Relaxed structures: In0.1875Al0.125Ga0.6875As0.375P0.625/GaAs0.5625P0.4375 on GaAs(001)

Each layer is strained to the substrate's lattice, and an alloy is one quasirandom cell.

A superlattice of the two layers (Al4As22Ga39In5P26), relaxed in r2SCAN:
96
Lattice="7.9917 0 0 0 7.9917 0 0 0 33.0832" pbc="T T T"
In 3.996 4.046 0.75
Ga 7.991 4.005 0.813
In 3.984 7.944 0.771
Al 0.011 7.983 0.839
P 1.922 4.01 2.22
P 6.07 4.017 2.194
P 1.921 7.977 2.246
P 6.07 7.971 2.2
Al 2.021 2.003 3.517
Ga 5.981 2 3.46
Ga 6.023 5.992 3.535
Ga 1.969 5.987 3.57
P 4.036 2.002 4.816
As 7.962 2 4.862
P 4.016 5.991 4.851
P 7.972 5.992 4.895
Ga 4.063 0.013 6.168
Ga 4.064 3.984 6.172
Ga 7.926 4.032 6.218
Ga 7.926 7.957 6.215
As 1.997 0.07 7.506
As 1.998 3.928 7.506
P 5.996 4.011 7.592
P 5.996 7.977 7.592
Ga 6.024 2.001 8.902
Ga 1.954 2 8.967
In 2.004 5.993 9.044
Ga 5.983 5.991 8.954
As 4.005 2 10.261
As 7.969 1.996 10.44
P 4.12 5.992 10.36
As 7.872 5.996 10.533
Al 7.964 0.017 11.921
In 4.023 4.013 11.877
Ga 7.964 3.979 11.922
In 4.031 7.975 11.871
P 6.082 0.011 13.347
P 1.914 4.004 13.302
P 6.078 3.984 13.347
P 1.917 7.984 13.283
Al 2.013 1.988 14.59
Ga 5.992 1.998 14.646
Ga 1.964 6.003 14.626
Ga 6.03 5.993 14.641
P 3.991 1.989 15.926
P 3.996 5.999 15.911
As 0.018 1.989 16.016
P 0.002 6.002 15.991
Ga 3.991 4 17.229
Ga 0.007 4.053 17.33
Ga 4.03 7.984 17.266
Ga 7.954 7.935 17.364
As 2.027 4.014 18.699
As 5.966 4.012 18.667
As 2.023 7.973 18.696
P 5.965 7.972 18.663
Ga 5.984 1.95 19.999
Ga 2.006 1.995 20.078
Ga 2.059 5.996 20.129
Ga 5.936 6.038 20.051
As 7.963 1.99 21.442
As 7.966 6.001 21.444
As 4.023 1.991 21.453
P 4.025 6.002 21.456
Ga 4.053 4.048 22.806
Ga 4.047 7.941 22.816
Ga 7.932 3.998 22.852
Ga 7.939 7.989 22.861
As 2.014 4.01 24.188
P 5.975 4.009 24.196
As 2.014 7.977 24.188
P 5.975 7.978 24.197
Ga 5.939 1.998 25.493
Ga 5.984 5.994 25.535
Ga 2.057 1.991 25.57
Ga 2.005 6 25.615
P 4.022 1.991 26.904
As 7.97 1.991 26.873
P 4.019 6 26.905
P 7.967 6.002 26.87
Ga 4.012 3.997 28.21
Ga 7.977 4.049 28.204
Ga 7.936 7.939 28.239
Ga 4.051 7.99 28.243
As 1.985 4.01 29.595
As 6.008 4.008 29.627
As 1.983 7.979 29.593
P 6.007 7.977 29.62
Ga 1.95 1.996 30.98
Ga 6.04 1.95 30.966
Ga 2.004 5.997 31.021
Ga 5.988 6.039 31.008
As 3.995 1.99 32.278
P 3.994 6.005 32.271
As 7.99 1.984 32.476
As 0 6.007 32.465
